Relaxed structures from a DFT study of AlMe3 adsorbed on bare Si0.5Ge0.5(100), with buckled dimers (p(2×2))

They can include metastable forms and reference structures, such as a clean host or a free molecule. Learned potentials proposed many of the starting structures, and made any amorphous part.

A slab (AlC3Ge28H25Si28), relaxed in r2SCAN+rVV10 with the first 32 atoms held:
85
Lattice="11.0667 0 0 0 11.0667 0 0 0 31" pbc="T T F"
H 3.598 0.842 5.015
H 9.121 0.841 5.006
H 4.704 1.916 5.021
H 10.257 1.954 5.036
H 0.807 3.582 5.037
H 6.372 3.599 5.017
H 1.93 4.685 5.029
H 7.483 4.721 5.046
H 9.133 6.326 5.044
H 3.584 6.371 5
H 4.724 7.489 5.036
H 10.237 7.505 5.044
H 0.831 9.102 5.049
H 6.342 9.119 5.042
H 1.928 10.234 5.017
H 7.467 10.225 5.018
Ge 2.767 0 5.959
Ge 8.3 0 5.959
Si 0 2.767 5.959
Ge 5.533 2.767 5.959
Ge 2.767 5.533 5.959
Si 8.3 5.533 5.959
Si 0 8.3 5.959
Si 5.533 8.3 5.959
Si 1.383 1.383 7.343
Ge 6.917 1.383 7.343
Si 4.15 4.15 7.343
Ge 9.683 4.15 7.343
Si 1.383 6.917 7.343
Si 6.917 6.917 7.343
Ge 4.15 9.683 7.343
Ge 9.683 9.683 7.343
Si 2.71 2.823 8.671
Si 0.043 5.528 8.707
Ge 5.55 5.513 8.729
Ge 2.775 8.253 8.738
Si 8.248 8.322 8.69
Si 5.542 11.052 8.711
Ge 11.062 0.044 8.758
Ge 8.347 2.722 8.788
Ge 4.115 1.407 9.97
Ge 9.628 6.9 9.993
Si 1.412 9.691 10.022
Si 1.349 4.141 10.136
Si 6.955 4.132 10.072
Si 9.726 1.388 10.245
Ge 4.184 6.9 10.229
Ge 6.898 9.689 10.174
Si 2.759 11.062 11.321
Ge 5.511 2.775 11.398
Si 8.261 5.546 11.388
Ge 11.061 8.342 11.365
Si 0.02 2.785 11.589
Ge 2.761 5.447 11.615
Si 5.577 8.284 11.634
Ge 8.319 0.02 11.662
Si 1.516 1.372 12.822
Si 4.108 9.768 12.773
Ge 9.559 4.168 12.928
Si 7.002 6.836 12.88
Ge 1.371 6.984 12.936
Ge 4.189 4.017 13
Si 9.622 9.519 12.969
Ge 6.972 1.575 13.055
Si 4.851 0.74 13.632
Si 0.568 10.465 13.606
Si 10.309 6.277 13.674
Si 6.015 5.093 14.135
Ge 2.339 8.883 14.172
Ge 3.144 2.247 14.484
Ge 8.636 7.848 14.458
Ge 7.829 3.358 14.615
H 4.495 6.551 15.361
C 5.291 5.876 15.718
H 5.574 9.325 16.121
H 6.029 6.459 16.271
H 4.835 5.139 16.381
Al 3.228 8.372 16.441
C 4.807 9.415 16.898
H 1.887 6.266 16.978
H 4.561 10.48 16.971
C 2.229 7.131 17.553
H 5.258 9.112 17.845
H 1.333 7.61 17.959
H 2.818 6.763 18.397

A slab (AlC3Ge28H25Si28), relaxed in r2SCAN+rVV10 with the first 32 atoms held:
85
Lattice="11.0667 0 0 0 11.0667 0 0 0 31" pbc="T T F"
H 3.598 0.842 5.015
H 9.121 0.841 5.006
H 4.704 1.916 5.021
H 10.257 1.954 5.036
H 0.807 3.582 5.037
H 6.372 3.599 5.017
H 1.93 4.685 5.029
H 7.483 4.721 5.046
H 9.133 6.326 5.044
H 3.584 6.371 5
H 4.724 7.489 5.036
H 10.237 7.505 5.044
H 0.831 9.102 5.049
H 6.342 9.119 5.042
H 1.928 10.234 5.017
H 7.467 10.225 5.018
Ge 2.767 0 5.959
Ge 8.3 0 5.959
Si 0 2.767 5.959
Ge 5.533 2.767 5.959
Ge 2.767 5.533 5.959
Si 8.3 5.533 5.959
Si 0 8.3 5.959
Si 5.533 8.3 5.959
Si 1.383 1.383 7.343
Ge 6.917 1.383 7.343
Si 4.15 4.15 7.343
Ge 9.683 4.15 7.343
Si 1.383 6.917 7.343
Si 6.917 6.917 7.343
Ge 4.15 9.683 7.343
Ge 9.683 9.683 7.343
Si 5.533 0 8.723
Si 2.712 2.823 8.671
Si 0.052 5.513 8.697
Ge 5.543 5.527 8.717
Ge 2.764 8.258 8.745
Si 8.239 8.327 8.684
Ge 0.008 0.026 8.768
Ge 8.35 2.722 8.787
Ge 9.651 6.908 9.95
Ge 4.094 1.417 9.996
Si 6.942 4.143 10.047
Si 1.357 4.135 10.142
Si 1.431 9.694 10.068
Si 9.737 1.382 10.237
Ge 4.174 6.896 10.226
Ge 6.888 9.685 10.177
Si 8.29 5.542 11.323
Ge 5.565 2.776 11.395
Ge 11.044 8.304 11.366
Si 2.784 11.053 11.386
Ge 8.315 0.029 11.642
Si 0.064 2.743 11.589
Ge 2.755 5.453 11.632
Si 5.502 8.328 11.634
Si 6.967 6.849 12.783
Si 1.535 1.353 12.896
Ge 9.578 4.145 12.855
Si 9.705 9.6 12.914
Si 4.068 9.781 12.867
Ge 6.862 1.495 12.982
Ge 1.461 7.065 12.989
Ge 4.077 3.933 13.064
Si 6.192 4.798 13.631
Si 0.721 10.376 13.615
Si 10.472 6.17 13.677
Si 5.038 0.444 14.127
Ge 8.721 7.793 14.178
Ge 7.867 3.253 14.497
Ge 2.413 8.843 14.457
Ge 3.193 2.138 14.588
H 6.578 10.048 15.298
C 5.788 10.712 15.692
H 5.461 7.301 16.075
H 5.064 10.116 16.249
H 6.257 0.373 16.355
Al 7.777 8.318 16.426
H 6.491 6.178 16.948
C 6.219 7.236 16.864
H 9.145 10.398 17.003
C 8.762 9.544 17.567
H 5.745 7.532 17.802
H 9.631 9.045 18.009
H 8.151 9.928 18.387

A slab (AlC3Ge28H25Si28), relaxed in r2SCAN+rVV10 with the first 32 atoms held:
85
Lattice="11.0667 0 0 0 11.0667 0 0 0 31" pbc="T T F"
H 3.598 0.842 5.015
H 9.121 0.841 5.006
H 4.704 1.916 5.021
H 10.257 1.954 5.036
H 0.807 3.582 5.037
H 6.372 3.599 5.017
H 1.93 4.685 5.029
H 7.483 4.721 5.046
H 9.133 6.326 5.044
H 3.584 6.371 5
H 4.724 7.489 5.036
H 10.237 7.505 5.044
H 0.831 9.102 5.049
H 6.342 9.119 5.042
H 1.928 10.234 5.017
H 7.467 10.225 5.018
Ge 2.767 0 5.959
Ge 8.3 0 5.959
Si 0 2.767 5.959
Ge 5.533 2.767 5.959
Ge 2.767 5.533 5.959
Si 8.3 5.533 5.959
Si 0 8.3 5.959
Si 5.533 8.3 5.959
Si 1.383 1.383 7.343
Ge 6.917 1.383 7.343
Si 4.15 4.15 7.343
Ge 9.683 4.15 7.343
Si 1.383 6.917 7.343
Si 6.917 6.917 7.343
Ge 4.15 9.683 7.343
Ge 9.683 9.683 7.343
Si 2.707 2.83 8.669
Si 0.035 5.531 8.708
Ge 5.546 5.513 8.729
Ge 2.771 8.259 8.739
Si 8.245 8.319 8.686
Si 5.55 11.051 8.711
Ge 0.006 0.041 8.758
Ge 8.343 2.72 8.79
Ge 4.1 1.394 9.955
Ge 9.637 6.924 9.992
Si 1.4 9.678 10.038
Si 1.35 4.146 10.138
Si 6.967 4.152 10.076
Si 9.725 1.378 10.236
Ge 4.187 6.904 10.226
Ge 6.895 9.677 10.179
Si 2.774 11.048 11.322
Ge 5.526 2.754 11.378
Si 8.295 5.537 11.39
Ge 0.01 8.32 11.385
Si 0.003 2.791 11.572
Ge 2.696 5.537 11.616
Si 5.561 8.287 11.651
Ge 8.371 11.02 11.656
Si 1.436 1.301 12.76
Si 4.028 9.693 12.83
Ge 9.634 4.258 12.891
Si 7.071 6.913 12.913
Ge 7.011 1.522 13.008
Ge 4.146 4.086 12.962
Ge 1.322 7.052 12.977
Si 9.655 9.472 13.009
Si 4.95 0.588 13.642
Si 0.655 10.324 13.597
Si 6.277 4.864 13.662
Ge 3.19 2.174 14.193
Si 10.554 6.075 14.164
Ge 2.37 8.821 14.45
Ge 7.933 3.292 14.51
Ge 8.729 7.79 14.544
H 0.995 4.672 15.484
C 0.172 5.341 15.78
H 10.964 1.853 16.06
H 10.49 4.761 16.322
H 0.586 6.105 16.44
Al 2.281 2.666 16.452
H 0.824 0.621 16.901
C 0.64 1.7 16.851
H 3.568 4.786 17.038
C 3.28 3.885 17.588
H 0.184 2.004 17.796
H 4.211 3.425 17.934
H 2.714 4.195 18.469

A slab (AlC3Ge28H25Si28), relaxed in r2SCAN+rVV10 with the first 32 atoms held:
85
Lattice="11.0667 0 0 0 11.0667 0 0 0 31" pbc="T T F"
H 3.598 0.842 5.015
H 9.121 0.841 5.006
H 4.704 1.916 5.021
H 10.257 1.954 5.036
H 0.807 3.582 5.037
H 6.372 3.599 5.017
H 1.93 4.685 5.029
H 7.483 4.721 5.046
H 9.133 6.326 5.044
H 3.584 6.371 5
H 4.724 7.489 5.036
H 10.237 7.505 5.044
H 0.831 9.102 5.049
H 6.342 9.119 5.042
H 1.928 10.234 5.017
H 7.467 10.225 5.018
Ge 2.767 0 5.959
Ge 8.3 0 5.959
Si 0 2.767 5.959
Ge 5.533 2.767 5.959
Ge 2.767 5.533 5.959
Si 8.3 5.533 5.959
Si 0 8.3 5.959
Si 5.533 8.3 5.959
Si 1.383 1.383 7.343
Ge 6.917 1.383 7.343
Si 4.15 4.15 7.343
Ge 9.683 4.15 7.343
Si 1.383 6.917 7.343
Si 6.917 6.917 7.343
Ge 4.15 9.683 7.343
Ge 9.683 9.683 7.343
Si 2.712 2.823 8.673
Si 0.041 5.519 8.699
Ge 5.548 5.517 8.725
Ge 2.767 8.263 8.738
Si 8.245 8.319 8.691
Si 5.541 11.058 8.716
Ge 0 0.04 8.763
Ge 8.352 2.719 8.789
Ge 4.092 1.391 9.98
Ge 9.647 6.901 9.977
Si 1.407 9.684 10.043
Si 1.347 4.139 10.135
Si 6.955 4.136 10.062
Ge 4.184 6.912 10.219
Ge 6.897 9.694 10.177
Si 9.731 1.387 10.251
Si 2.729 0.012 11.351
Ge 5.527 2.768 11.39
Si 8.275 5.541 11.37
Ge 11.003 8.359 11.356
Si 0.052 2.765 11.596
Ge 2.732 5.497 11.601
Si 5.545 8.309 11.637
Ge 8.35 11.05 11.665
Si 4.079 9.786 12.817
Si 1.487 1.319 12.858
Ge 9.603 4.185 12.895
Si 7.043 6.916 12.869
Ge 1.381 7.068 12.936
Ge 6.975 1.532 13.028
Ge 4.102 4.016 13.005
Si 9.722 9.546 12.964
Si 4.836 0.762 13.658
Si 6.204 4.883 13.664
Si 10.332 6.307 13.666
Si 0.423 10.654 14.079
Ge 2.273 9.038 14.237
Ge 3.108 2.259 14.496
Ge 8.671 7.888 14.467
Ge 7.885 3.317 14.552
H 4.935 6.721 15.424
C 11.015 0.117 15.825
H 10.217 0.864 15.78
H 4.056 5.29 16.016
Al 2.488 7.318 15.954
C 4.187 6.37 16.141
H 0.799 0.558 16.348
H 10.649 10.332 16.402
H 0.024 7.439 16.755
H 0.739 5.868 17.136
H 4.596 6.525 17.145
C 0.94 6.941 17.079
H 1.148 7.275 18.102

A slab (AlC3Ge28H25Si28), relaxed in r2SCAN+rVV10 with the first 32 atoms held:
85
Lattice="11.0667 0 0 0 11.0667 0 0 0 31" pbc="T T F"
H 3.598 0.842 5.015
H 9.121 0.841 5.006
H 4.704 1.916 5.021
H 10.257 1.954 5.036
H 0.807 3.582 5.037
H 6.372 3.599 5.017
H 1.93 4.685 5.029
H 7.483 4.721 5.046
H 9.133 6.326 5.044
H 3.584 6.371 5
H 4.724 7.489 5.036
H 10.237 7.505 5.044
H 0.831 9.102 5.049
H 6.342 9.119 5.042
H 1.928 10.234 5.017
H 7.467 10.225 5.018
Ge 2.767 0 5.959
Ge 8.3 0 5.959
Si 0 2.767 5.959
Ge 5.533 2.767 5.959
Ge 2.767 5.533 5.959
Si 8.3 5.533 5.959
Si 0 8.3 5.959
Si 5.533 8.3 5.959
Si 1.383 1.383 7.343
Ge 6.917 1.383 7.343
Si 4.15 4.15 7.343
Ge 9.683 4.15 7.343
Si 1.383 6.917 7.343
Si 6.917 6.917 7.343
Ge 4.15 9.683 7.343
Ge 9.683 9.683 7.343
Si 2.71 2.823 8.671
Si 0.042 5.528 8.707
Ge 5.55 5.513 8.728
Ge 2.775 8.253 8.738
Si 8.248 8.322 8.69
Si 5.541 11.052 8.711
Ge 11.062 0.044 8.758
Ge 8.346 2.723 8.788
Ge 4.115 1.407 9.97
Ge 9.628 6.9 9.993
Si 1.412 9.691 10.022
Si 1.348 4.141 10.136
Si 6.955 4.132 10.072
Si 9.726 1.389 10.245
Ge 4.184 6.9 10.229
Ge 6.898 9.689 10.173
Si 2.759 11.062 11.32
Ge 5.511 2.775 11.397
Si 8.26 5.547 11.388
Ge 11.061 8.342 11.365
Si 0.019 2.785 11.589
Ge 2.76 5.447 11.614
Si 5.576 8.284 11.634
Ge 8.318 0.02 11.662
Si 1.515 1.372 12.821
Si 4.107 9.767 12.772
Ge 9.558 4.168 12.928
Si 7.001 6.836 12.88
Ge 1.37 6.984 12.936
Ge 4.188 4.016 12.999
Si 9.622 9.519 12.969
Ge 6.971 1.575 13.054
Si 4.851 0.739 13.631
Si 0.568 10.465 13.606
Si 10.308 6.277 13.674
Si 6.013 5.094 14.135
Ge 2.338 8.883 14.171
Ge 3.143 2.247 14.483
Ge 8.636 7.847 14.457
Ge 7.828 3.358 14.615
H 4.488 6.548 15.358
C 5.286 5.876 15.716
H 5.578 9.323 16.11
H 6.023 6.462 16.269
H 4.832 5.138 16.38
Al 3.232 8.375 16.439
C 4.812 9.419 16.887
H 1.885 6.274 16.984
H 4.568 10.485 16.954
C 2.238 7.135 17.558
H 5.265 9.121 17.836
H 1.349 7.618 17.976
H 2.834 6.763 18.394

A slab (AlC3Ge28H25Si28), relaxed in r2SCAN+rVV10 with the first 32 atoms held:
85
Lattice="11.0667 0 0 0 11.0667 0 0 0 31" pbc="T T F"
H 3.598 0.842 5.015
H 9.121 0.841 5.006
H 4.704 1.916 5.021
H 10.257 1.954 5.036
H 0.807 3.582 5.037
H 6.372 3.599 5.017
H 1.93 4.685 5.029
H 7.483 4.721 5.046
H 9.133 6.326 5.044
H 3.584 6.371 5
H 4.724 7.489 5.036
H 10.237 7.505 5.044
H 0.831 9.102 5.049
H 6.342 9.119 5.042
H 1.928 10.234 5.017
H 7.467 10.225 5.018
Ge 2.767 0 5.959
Ge 8.3 0 5.959
Si 0 2.767 5.959
Ge 5.533 2.767 5.959
Ge 2.767 5.533 5.959
Si 8.3 5.533 5.959
Si 0 8.3 5.959
Si 5.533 8.3 5.959
Si 1.383 1.383 7.343
Ge 6.917 1.383 7.343
Si 4.15 4.15 7.343
Ge 9.683 4.15 7.343
Si 1.383 6.917 7.343
Si 6.917 6.917 7.343
Ge 4.15 9.683 7.343
Ge 9.683 9.683 7.343
Si 2.711 2.827 8.671
Si 0.037 5.531 8.706
Ge 5.545 5.511 8.73
Ge 2.774 8.256 8.739
Si 8.245 8.323 8.691
Si 5.546 11.049 8.712
Ge 0.006 0.036 8.761
Ge 8.345 2.722 8.784
Ge 4.102 1.39 9.962
Ge 9.623 6.898 9.99
Si 1.403 9.67 10.04
Si 6.952 4.127 10.071
Si 1.356 4.155 10.134
Si 9.729 1.387 10.229
Ge 4.189 6.91 10.228
Ge 6.893 9.683 10.184
Si 2.765 11.046 11.33
Ge 5.506 2.753 11.387
Si 8.245 5.55 11.381
Ge 11.047 8.319 11.388
Si 0.008 2.805 11.564
Ge 2.73 5.505 11.619
Ge 8.346 0.003 11.65
Si 5.564 8.288 11.657
Si 1.434 1.322 12.771
Si 4.055 9.723 12.825
Ge 4.237 4.107 12.946
Ge 9.588 4.218 12.895
Si 7.01 6.845 12.896
Ge 7.042 1.593 13.032
Ge 1.435 7.084 13.009
Si 9.643 9.528 12.986
Si 4.982 0.632 13.603
Si 0.646 10.355 13.62
Si 10.368 6.321 13.663
Ge 3.221 2.183 14.158
Si 6.073 5.077 14.164
Ge 8.655 7.848 14.466
Ge 2.401 8.88 14.486
Ge 7.895 3.364 14.585
H 4.601 6.36 15.736
H 0.438 4.027 15.832
C 5.455 5.688 15.849
H 1.615 5.326 15.961
Al 2.772 3.115 16.386
C 1.292 4.382 16.417
H 6.248 6.231 16.37
H 5.166 4.849 16.49
H 0.944 4.613 17.427
H 4.948 2.435 17.569
C 3.926 2.659 17.885
H 3.548 1.758 18.381
H 3.965 3.449 18.638

A slab (AlC3Ge28H25Si28), relaxed in r2SCAN+rVV10 with the first 32 atoms held:
85
Lattice="11.0667 0 0 0 11.0667 0 0 0 31" pbc="T T F"
H 3.598 0.842 5.015
H 9.121 0.841 5.006
H 4.704 1.916 5.021
H 10.257 1.954 5.036
H 0.807 3.582 5.037
H 6.372 3.599 5.017
H 1.93 4.685 5.029
H 7.483 4.721 5.046
H 9.133 6.326 5.044
H 3.584 6.371 5
H 4.724 7.489 5.036
H 10.237 7.505 5.044
H 0.831 9.102 5.049
H 6.342 9.119 5.042
H 1.928 10.234 5.017
H 7.467 10.225 5.018
Ge 2.767 0 5.959
Ge 8.3 0 5.959
Si 0 2.767 5.959
Ge 5.533 2.767 5.959
Ge 2.767 5.533 5.959
Si 8.3 5.533 5.959
Si 0 8.3 5.959
Si 5.533 8.3 5.959
Si 1.383 1.383 7.343
Ge 6.917 1.383 7.343
Si 4.15 4.15 7.343
Ge 9.683 4.15 7.343
Si 1.383 6.917 7.343
Si 6.917 6.917 7.343
Ge 4.15 9.683 7.343
Ge 9.683 9.683 7.343
Si 2.716 2.825 8.676
Si 0.043 5.516 8.697
Ge 5.533 5.53 8.717
Ge 2.768 8.26 8.741
Si 8.243 8.319 8.687
Si 5.54 11.064 8.722
Ge 0.014 0.026 8.769
Ge 8.352 2.715 8.784
Ge 4.083 1.389 9.999
Si 6.951 4.153 10.029
Ge 9.664 6.921 9.967
Si 1.358 4.147 10.136
Si 1.421 9.672 10.065
Si 9.733 1.378 10.239
Ge 4.176 6.909 10.233
Ge 6.884 9.679 10.174
Si 8.271 5.553 11.32
Ge 5.552 2.791 11.375
Ge 11.031 8.323 11.385
Si 2.752 11.057 11.39
Si 0.076 2.74 11.57
Ge 2.703 5.524 11.632
Ge 8.373 11.009 11.639
Si 5.517 8.323 11.655
Ge 9.661 4.232 12.791
Si 7.048 6.921 12.841
Si 1.464 1.277 12.857
Si 4.004 9.706 12.908
Ge 6.911 1.429 12.95
Ge 4.053 3.99 13.016
Ge 1.438 7.126 13.036
Si 9.744 9.534 12.957
Si 4.775 0.679 13.654
Si 6.111 4.945 13.654
Si 10.382 6.335 13.651
Si 0.448 10.604 14.088
Ge 7.845 3.325 14.215
Ge 3.091 2.217 14.491
Ge 8.681 7.867 14.451
Ge 2.316 8.919 14.565
H 9.982 0.986 15.302
C 10.784 0.322 15.669
H 0.084 3.752 16.062
H 0.45 0.915 16.219
H 10.332 10.652 16.335
Al 8.813 2.802 16.451
C 10.404 3.849 16.856
H 10.16 4.914 16.926
H 7.454 0.719 17.044
C 7.852 1.568 17.605
H 10.879 3.554 17.795
H 6.996 2.064 18.074
H 8.485 1.178 18.406

A slab (AlC3Ge28H25Si28), relaxed in r2SCAN+rVV10 with the first 32 atoms held:
85
Lattice="11.0667 0 0 0 11.0667 0 0 0 31" pbc="T T F"
H 3.598 0.842 5.015
H 9.121 0.841 5.006
H 4.704 1.916 5.021
H 10.257 1.954 5.036
H 0.807 3.582 5.037
H 6.372 3.599 5.017
H 1.93 4.685 5.029
H 7.483 4.721 5.046
H 9.133 6.326 5.044
H 3.584 6.371 5
H 4.724 7.489 5.036
H 10.237 7.505 5.044
H 0.831 9.102 5.049
H 6.342 9.119 5.042
H 1.928 10.234 5.017
H 7.467 10.225 5.018
Ge 2.767 0 5.959
Ge 8.3 0 5.959
Si 0 2.767 5.959
Ge 5.533 2.767 5.959
Ge 2.767 5.533 5.959
Si 8.3 5.533 5.959
Si 0 8.3 5.959
Si 5.533 8.3 5.959
Si 1.383 1.383 7.343
Ge 6.917 1.383 7.343
Si 4.15 4.15 7.343
Ge 9.683 4.15 7.343
Si 1.383 6.917 7.343
Si 6.917 6.917 7.343
Ge 4.15 9.683 7.343
Ge 9.683 9.683 7.343
Si 2.711 2.827 8.671
Si 0.037 5.531 8.706
Ge 5.545 5.511 8.73
Ge 2.774 8.256 8.739
Si 8.245 8.323 8.691
Si 5.546 11.049 8.712
Ge 0.006 0.036 8.76
Ge 8.345 2.722 8.784
Ge 4.103 1.39 9.963
Ge 9.623 6.899 9.99
Si 1.404 9.671 10.04
Si 6.952 4.127 10.071
Si 1.356 4.155 10.134
Si 9.729 1.387 10.23
Ge 4.189 6.911 10.228
Ge 6.892 9.683 10.184
Si 2.766 11.046 11.33
Ge 5.507 2.754 11.388
Si 8.245 5.55 11.381
Ge 11.047 8.32 11.387
Si 0.009 2.805 11.564
Ge 2.73 5.505 11.62
Ge 8.346 0.003 11.65
Si 5.564 8.288 11.657
Si 1.435 1.323 12.772
Si 4.055 9.723 12.826
Ge 4.237 4.107 12.946
Ge 9.588 4.217 12.896
Si 7.011 6.844 12.896
Ge 7.042 1.593 13.033
Ge 1.434 7.084 13.007
Si 9.643 9.528 12.986
Si 4.982 0.633 13.604
Si 0.646 10.354 13.62
Si 10.368 6.321 13.662
Ge 3.221 2.183 14.16
Si 6.074 5.076 14.165
Ge 8.655 7.848 14.466
Ge 2.401 8.879 14.486
Ge 7.896 3.363 14.585
H 4.606 6.358 15.743
H 0.468 4.089 15.826
H 1.673 5.365 15.936
C 5.461 5.685 15.852
Al 2.786 3.134 16.383
C 1.332 4.433 16.404
H 6.255 6.228 16.371
H 5.175 4.846 16.494
H 0.994 4.681 17.412
H 4.947 2.43 17.577
C 3.925 2.663 17.888
H 3.536 1.765 18.38
H 3.967 3.452 18.642

A slab (AlC3Ge28H25Si28), relaxed in r2SCAN+rVV10 with the first 32 atoms held:
85
Lattice="11.0667 0 0 0 11.0667 0 0 0 31" pbc="T T F"
H 3.598 0.842 5.015
H 9.121 0.841 5.006
H 4.704 1.916 5.021
H 10.257 1.954 5.036
H 0.807 3.582 5.037
H 6.372 3.599 5.017
H 1.93 4.685 5.029
H 7.483 4.721 5.046
H 9.133 6.326 5.044
H 3.584 6.371 5
H 4.724 7.489 5.036
H 10.237 7.505 5.044
H 0.831 9.102 5.049
H 6.342 9.119 5.042
H 1.928 10.234 5.017
H 7.467 10.225 5.018
Ge 2.767 0 5.959
Ge 8.3 0 5.959
Si 0 2.767 5.959
Ge 5.533 2.767 5.959
Ge 2.767 5.533 5.959
Si 8.3 5.533 5.959
Si 0 8.3 5.959
Si 5.533 8.3 5.959
Si 1.383 1.383 7.343
Ge 6.917 1.383 7.343
Si 4.15 4.15 7.343
Ge 9.683 4.15 7.343
Si 1.383 6.917 7.343
Si 6.917 6.917 7.343
Ge 4.15 9.683 7.343
Ge 9.683 9.683 7.343
Si 2.714 2.821 8.675
Si 0.042 5.524 8.703
Ge 5.538 5.526 8.724
Ge 2.774 8.255 8.742
Si 8.243 8.321 8.69
Si 5.541 11.055 8.712
Ge 0.008 0.03 8.765
Ge 8.345 2.726 8.784
Ge 4.101 1.388 9.977
Ge 9.636 6.901 9.981
Si 6.941 4.14 10.052
Si 1.361 4.154 10.137
Si 1.415 9.674 10.05
Si 9.73 1.389 10.23
Ge 4.181 6.909 10.241
Ge 6.886 9.684 10.177
Ge 5.498 2.792 11.369
Si 8.229 5.57 11.356
Ge 11.044 8.315 11.382
Si 2.762 11.052 11.36
Si 0.045 2.768 11.566
Ge 2.739 5.484 11.638
Ge 8.351 11.058 11.638
Si 5.547 8.312 11.661
Si 1.511 1.362 12.838
Ge 9.613 4.229 12.836
Si 7.023 6.887 12.882
Si 4.03 9.718 12.868
Ge 6.899 1.485 12.966
Ge 4.175 4.023 12.994
Ge 1.432 7.073 13.011
Si 9.673 9.537 12.966
Si 0.663 10.402 13.627
Si 4.778 0.702 13.656
Si 10.36 6.338 13.669
Si 5.98 5.16 14.12
Ge 7.686 3.401 14.287
Ge 3.125 2.275 14.49
Ge 8.658 7.881 14.466
Ge 2.372 8.864 14.507
H 9.934 0.676 15.305
H 4.741 6.472 15.816
H 0.367 1.447 15.891
Al 9.513 3.146 15.879
C 5.51 5.696 15.864
C 10.349 1.385 16.027
H 5.112 4.856 16.436
H 6.374 6.106 16.392
H 9.562 5.601 16.74
H 0.105 4.87 16.784
C 10.106 4.675 16.936
H 10.175 0.971 17.026
H 9.984 4.44 18
